Relaxed crystal structures

LiPd2CuH2 (Cmmm), relaxed in r2SCAN+rVV10:
{"group": "Cmmm", "cell": {"a": 5.571, "b": 7.561, "c": 2.777}, "sites": [["Li", "2a", 0, 0, 0], ["Pd", "4f", 0.25, 0.25, 0.5], ["Cu", "2b", 0.5, 0, 0], ["H", "4i", 0, 0.264, 0]]}

LiPdTe (F-43m), relaxed in r2SCAN+rVV10:
{"group": "F-43m", "cell": {"a": 6.166}, "sites": [["Li", "4b", 0.5, 0.5, 0.5], ["Te", "4a", 0, 0, 0], ["Pd", "4c", 0.25, 0.25, 0.25]]}

YbPdBi (F-43m), relaxed in r2SCAN+rVV10:
{"group": "F-43m", "cell": {"a": 6.661}, "sites": [["Yb", "4b", 0.5, 0.5, 0.5], ["Bi", "4a", 0, 0, 0], ["Pd", "4c", 0.25, 0.25, 0.25]]}

CaPdBi (F-43m), relaxed in r2SCAN+rVV10:
{"group": "F-43m", "cell": {"a": 6.716}, "sites": [["Ca", "4b", 0.5, 0.5, 0.5], ["Bi", "4a", 0, 0, 0], ["Pd", "4c", 0.25, 0.25, 0.25]]}

CsPdTe (P21/c), relaxed in r2SCAN+rVV10:
{"group": "P2_1/c", "cell": {"a": 7.965, "b": 7.695, "c": 8.44, "beta": 127.35}, "sites": [["Cs", "4e", 0.3275, 0.3776, 0.2086], ["Pd", "4e", 0.9392, 0.1054, 0.0835], ["Te", "4e", 0.1804, 0.8376, 0.2802]]}

Cs2Pd4In3 (P-3m1), relaxed in r2SCAN+rVV10:
{"group": "P-3m1", "cell": {"a": 4.552, "c": 15.132}, "sites": [["In", "1a", 0, 0, 0], ["Pd", "2d", "1/3", "2/3", 0.0622], ["In", "2d", "2/3", "1/3", 0.1334], ["Pd", "2c", 0, 0, 0.1727], ["Cs", "2d", "1/3", "2/3", 0.3311]]}

K2Pd4In3 (P-3m1), relaxed in r2SCAN+rVV10:
{"group": "P-3m1", "cell": {"a": 4.535, "c": 13.586}, "sites": [["In", "1a", 0, 0, 0], ["Pd", "2d", "1/3", "2/3", 0.0695], ["In", "2d", "2/3", "1/3", 0.1507], ["Pd", "2c", 0, 0, 0.1921], ["K", "2d", "1/3", "2/3", 0.3449]]}

Cs2Pd4In3 (P-3m1), relaxed in LDA:
{"group": "P-3m1", "cell": {"a": 4.486, "c": 14.485}, "sites": [["In", "1a", 0, 0, 0], ["Pd", "2d", "1/3", "2/3", 0.0644], ["In", "2d", "2/3", "1/3", 0.1384], ["Pd", "2c", 0, 0, 0.1789], ["Cs", "2d", "1/3", "2/3", 0.3361]]}

CsPd3Pb5 (P6/mmm), relaxed in r2SCAN+rVV10:
{"group": "P6/mmm", "cell": {"a": 5.707, "c": 8.937}, "sites": [["Cs", "1a", 0, 0, 0], ["Pd", "3g", 0.5, 0, 0.5], ["Pb", "1b", 0, 0, 0.5], ["Pb", "4h", "1/3", "2/3", 0.2375]]}

CsPdTe (C2/m), relaxed in r2SCAN+rVV10:
{"group": "C2/m", "cell": {"a": 15.573, "b": 4.104, "c": 6.677, "beta": 99.83}, "sites": [["Pd", "2b", 0, 0.5, 0], ["Pd", "2c", 0, 0, 0.5], ["Te", "4i", 0.0856, 0, 0.2006], ["Cs", "4i", 0.6565, 0, 0.7171]]}
